Relaxed surfaces of SrBi2Ta2O9 (Cmc21)

Miller indices refer to the conventional cell with roughly a = 25.1 Å, b = 5.5 Å, c = 5.5 Å. A slab's termination, or an adsorbate's site, needn't be the most stable one. Unless it was free, the lattice is the bulk crystal's, which may come from another functional.

A (100) slab with OH added as an adsorbate (Bi4HO19Sr2Ta4, net moment 1 μB), relaxed in r2SCAN with the first 22 atoms held:
30
Lattice="5.5526 0 0 0 5.5578 0 0 0 27.9563" pbc="T T F"
O 5.235 1.385 6.439
O 0.317 4.164 6.439
Bi 0.943 0.225 7.527
Bi 4.609 3.004 7.527
O 0.767 2.657 8.857
O 4.785 5.436 8.857
O 2.759 1.281 10.572
O 2.793 4.06 10.572
Ta 1.36 2.703 10.652
Ta 4.193 5.482 10.652
O 5.542 1.299 11.117
O 0.01 4.078 11.117
O 1.667 2.678 12.728
Sr 4.148 2.702 12.728
Sr 1.405 5.481 12.728
O 3.886 5.457 12.728
O 5.542 1.299 14.34
O 0.01 4.078 14.34
Ta 1.36 2.703 14.805
Ta 4.193 5.482 14.805
O 2.759 1.281 14.884
O 2.793 4.06 14.884
O 0.768 2.614 16.618
O 4.747 5.438 16.596
Bi 1.105 0.505 17.968
Bi 4.677 3.252 17.971
O 0.622 4.303 18.95
O 5.271 1.535 19.007
H 3.554 0.999 19.093
O 2.659 1.406 19.086

A (100) slab with OH added as an adsorbate (Bi4HO19Sr2Ta4, net moment 1 μB), relaxed in r2SCAN with the first 22 atoms held:
30
Lattice="5.5526 0 0 0 5.5578 0 0 0 27.9563" pbc="T T F"
O 5.235 1.385 6.439
O 0.317 4.164 6.439
Bi 0.943 0.225 7.527
Bi 4.609 3.004 7.527
O 0.767 2.657 8.857
O 4.785 5.436 8.857
O 2.759 1.281 10.572
O 2.793 4.06 10.572
Ta 1.36 2.703 10.652
Ta 4.193 5.482 10.652
O 5.542 1.299 11.117
O 0.01 4.078 11.117
O 1.667 2.678 12.728
Sr 4.148 2.702 12.728
Sr 1.405 5.481 12.728
O 3.886 5.457 12.728
O 5.542 1.299 14.34
O 0.01 4.078 14.34
Ta 1.36 2.703 14.805
Ta 4.193 5.482 14.805
O 2.759 1.281 14.884
O 2.793 4.06 14.884
O 0.758 2.623 16.588
O 4.796 5.438 16.608
Bi 1.041 0.433 17.825
Bi 4.616 3.165 18.087
O 5.29 1.47 18.986
O 2.687 2.603 18.995
H 1.959 3.277 19.028
O 0.484 4.31 19.019

A (100) slab with OH added as an adsorbate (Bi4HO19Sr2Ta4, net moment 1 μB), relaxed in HSE06+D4 with the first 22 atoms held:
30
Lattice="5.5526 0 0 0 5.5578 0 0 0 27.9563" pbc="T T F"
O 5.235 1.385 6.439
O 0.317 4.164 6.439
Bi 0.943 0.225 7.527
Bi 4.609 3.004 7.527
O 0.767 2.657 8.857
O 4.785 5.436 8.857
O 2.759 1.281 10.572
O 2.793 4.06 10.572
Ta 1.36 2.703 10.652
Ta 4.193 5.482 10.652
O 5.542 1.299 11.117
O 0.01 4.078 11.117
O 1.667 2.678 12.728
Sr 4.148 2.702 12.728
Sr 1.405 5.481 12.728
O 3.886 5.457 12.728
O 5.542 1.299 14.34
O 0.01 4.078 14.34
Ta 1.36 2.703 14.805
Ta 4.193 5.482 14.805
O 2.759 1.281 14.884
O 2.793 4.06 14.884
O 0.754 2.622 16.574
O 4.794 5.436 16.595
Bi 1.049 0.392 17.76
Bi 4.668 3.126 18.073
O 5.354 1.444 18.951
O 2.734 2.58 18.954
H 2.01 3.256 18.967
O 0.547 4.273 18.956
